Relaxed surfaces of NaInS2 (Pna21)

Miller indices refer to the conventional cell with roughly a = 7.2 Å, b = 8.9 Å, c = 6.9 Å. A slab's termination, or an adsorbate's site, needn't be the most stable one. Unless it was free, the lattice is the bulk crystal's, which may come from another functional.

A (010) slab (8 In, 8 Na and 16 S atoms), relaxed in r2SCAN:
32
Lattice="6.7349 0 0 0 7.0829 0 0 0 31.0039" pbc="T T F"
S 6.141 6.501 7.277
Na 3.421 6.454 7.578
S 2.454 3.832 7.739
In 0.155 4.491 8.154
Na 6.651 0.562 9.709
S 5.816 3.107 9.827
In 3.327 3.031 9.888
S 2.691 0.63 9.994
S 2.624 4.2 11.947
In 3.363 6.569 12.073
S 5.836 6.691 12.206
Na 6.607 4.063 12.263
S 2.46 0.346 14.198
In 6.725 0.428 14.349
Na 3.255 2.966 14.346
S 6.005 2.788 14.608
S 6.005 6.329 16.396
In 6.725 3.969 16.655
Na 3.255 6.508 16.658
S 2.46 3.888 16.806
Na 6.607 0.522 18.741
S 5.836 3.15 18.797
In 3.363 3.028 18.931
S 2.624 0.658 19.057
S 2.691 4.171 21.01
In 3.327 6.572 21.116
S 5.816 6.649 21.177
Na 6.651 4.104 21.294
In 0.155 0.95 22.85
S 2.454 0.291 23.265
Na 3.421 2.913 23.426
S 6.141 2.959 23.727

A (110) slab (16 In, 16 Na and 32 S atoms), relaxed in r2SCAN with the first 24 atoms held:
64
Lattice="11.4833 0 0 0 13.4698 0 0 0 25.9702" pbc="T T F"
Na 11.306 0.077 11.644
S 0.08 4.052 11.605
Na 11.306 6.812 11.644
S 0.08 10.787 11.605
Na 8.914 3.445 12.117
Na 8.914 10.179 12.117
S 8.658 0.685 12.156
S 8.658 7.42 12.156
Na 3.853 0.077 12.985
Na 3.853 6.812 12.985
S 3.754 4.052 13.225
S 3.754 10.787 13.225
In 1.412 3.356 13.578
In 1.412 10.091 13.578
S 1.354 0.887 13.771
S 1.354 7.622 13.771
In 7.754 6.723 14.346
In 7.754 13.458 14.346
S 7.554 4.254 14.356
S 7.554 10.989 14.356
S 5.553 0.887 14.98
In 5.352 3.356 14.99
S 5.553 7.622 14.98
In 5.352 10.091 14.99
Na 10.768 0.218 7.425
S 10.894 3.62 7.533
S 10.876 10.881 7.685
S 8.152 0.82 8.044
S 8.462 7.507 8.107
In 8.808 3.096 8.528
In 8.915 9.803 8.51
S 3.193 4.187 8.708
S 3.237 10.832 8.714
S 0.982 7.573 9.178
S 1.146 0.829 9.328
In 3.096 6.495 9.345
In 0.989 3.359 9.429
In 0.995 10.056 9.435
In 3.213 13.101 9.418
S 7.3 4.223 9.996
S 7.315 10.905 9.952
In 7.407 6.717 10.159
In 7.402 13.37 10.206
S 4.999 7.387 10.515
S 5.032 0.671 10.555
Na 4.81 3.4 10.827
Na 4.862 10.083 10.871
S 0.223 10.991 15.501
S 0.393 4.323 15.585
In 0.319 0.02 15.901
In 0.221 6.838 15.915
S 9.371 0.588 16.094
Na 9.448 3.261 16.099
S 9.22 7.314 16.208
Na 9.24 10.14 16.337
Na 3.585 6.812 16.82
S 4.759 4.282 17.147
Na 4.141 13.144 17.115
S 4.659 10.497 17.225
Na 6.799 6.072 17.29
Na 2.233 3.189 17.481
Na 1.982 10.162 17.537
S 1.652 0.545 17.789
S 1.269 7.531 17.907

A (120) slab (12 In, 12 Na and 24 S atoms), relaxed in r2SCAN with the first 16 atoms held:
48
Lattice="6.7349 0 0 0 16.8039 0 0 0 24.1975" pbc="T T F"
S 2.481 3.326 11.22
In 0.012 3.336 11.421
S 2.683 7.804 11.357
Na 6.658 11.822 11.407
In 0.012 15.954 11.396
Na 6.658 7.575 11.479
S 2.481 15.768 11.473
S 2.683 11.808 11.666
S 6.05 1.243 12.532
Na 3.29 5.476 12.719
S 5.848 14.087 12.725
Na 3.29 1.229 12.79
S 6.05 5.247 12.84
In 3.379 9.716 12.777
In 3.379 13.901 12.801
S 5.848 9.725 12.978
S 2.654 14.01 7.241
S 2.736 1.764 7.383
Na 0.126 5.584 7.633
Na 0.079 1.503 7.732
S 2.671 9.712 7.652
S 2.842 5.726 7.762
In 0.564 14.029 8.17
In 0.396 9.856 8.276
S 6.054 11.959 8.728
Na 3.275 16.286 8.696
S 5.931 7.871 8.83
In 3.313 3.515 8.869
In 3.398 7.734 8.989
Na 3.366 12.055 8.96
S 6.036 15.911 9.02
S 5.823 3.626 9.177
S 2.455 9.425 15.021
Na 6.733 0.996 15.238
In 0.031 5.317 15.209
S 2.669 13.944 15.178
In 6.68 9.536 15.328
S 2.563 5.18 15.368
S 2.687 1.092 15.47
Na 6.643 13.569 15.502
In 3.764 3.195 15.921
In 3.931 15.826 16.028
S 6.21 7.326 16.436
S 6.039 3.339 16.545
Na 3.446 11.548 16.465
Na 3.494 7.467 16.564
S 6.103 11.287 16.815
S 6.022 15.845 16.956

A (110) slab (16 In, 16 Na and 32 S atoms), relaxed in r2SCAN with the first 24 atoms held:
64
Lattice="6.7349 0 0 0 22.9665 0 0 0 26.5207" pbc="T T F"
S 2.481 0.269 11.37
S 2.481 11.753 11.37
In 0.012 0.212 11.562
In 0.012 11.695 11.562
S 6.05 9.352 11.916
S 6.05 20.835 11.916
Na 3.29 9.253 12.156
Na 3.29 20.736 12.156
Na 6.658 4.192 13.024
S 2.683 4.448 12.985
Na 6.658 15.675 13.024
S 2.683 15.932 12.985
S 6.05 1.544 13.536
Na 3.29 1.8 13.497
S 6.05 13.027 13.536
Na 3.29 13.283 13.497
Na 6.658 8.222 14.365
Na 6.658 19.705 14.365
S 2.683 8.123 14.605
S 2.683 19.606 14.605
In 3.379 5.78 14.958
In 3.379 17.264 14.958
S 5.848 5.722 15.151
S 5.848 17.206 15.151
S 2.678 0.034 7.22
Na 0.046 22.367 7.597
S 6.07 19.749 7.758
Na 3.425 20.437 7.867
Na 0.087 3.538 8.691
Na 6.654 15.569 8.795
S 2.803 3.663 8.885
S 2.718 15.354 8.985
In 3.31 1.141 9.205
S 5.809 1.233 9.534
S 5.861 12.789 9.539
In 3.564 13.386 9.942
In 6.635 19.331 10.01
S 2.425 19.113 10.138
S 2.588 7.525 10.157
S 5.869 5.399 10.636
In 3.323 5.163 10.668
In 0.284 7.475 10.711
In 3.377 17.028 10.853
S 5.831 17.066 10.856
In 0.01 0.447 15.667
S 2.463 0.41 15.664
In 3.652 10 15.81
S 2.501 12.076 15.884
In 6.69 12.312 15.852
S 5.955 9.95 16.364
S 5.793 21.329 16.382
In 3.268 21.111 16.511
In 0.196 4.089 16.578
S 2.494 4.686 16.982
S 2.441 16.243 16.987
In 6.677 16.334 17.316
S 6.086 2.121 17.536
S 6.17 13.812 17.636
Na 3.287 1.906 17.726
Na 3.454 13.937 17.83
Na 0.058 20.005 18.653
S 2.702 20.693 18.763
Na 3.413 18.075 18.923
S 6.046 17.441 19.301
